Relaxed point defects in ZnSi3AlIr3Ru2 (C2/m)

Each is one defect in a periodic cell, named by the atoms that it adds and removes. Nearby atoms may have rearranged, and its site needn't be the most stable one. Unless it was free, the lattice is the bulk crystal's, which may come from another functional.

One interstitial H atom (Al2HIr6Ru4Si6Zn2), relaxed in r2SCAN with the lattice free:
21
Lattice="1.724 -5.8059 -10.6677 -5.9755 8.7068 10.5049 -1.724 11.6076 10.6701" pbc="T T T"
Si -0.087 0.038 -4.327
Ir -0.179 1.423 -2.093
Si -0.164 2.952 -0.081
Ir -4.282 4.347 1.575
Zn -1.984 2.998 2.048
Al -1.996 5.719 2.058
H -2.888 4.359 3.197
Si -3.939 5.796 4.208
Ru -1.661 7.234 4.263
Ru -1.801 4.349 4.461
Ru -3.845 7.232 6.212
Ru -4.024 10.126 6.242
Si -1.813 8.628 6.352
Al -4.019 8.677 8.346
Ir -1.891 10.133 8.31
Zn -4.024 11.593 8.348
Ir -3.87 10.137 10.446
Ir -4.154 13.04 10.482
Si -1.881 11.514 10.615
Ir -5.709 13.058 12.975
Si -5.636 14.475 14.915
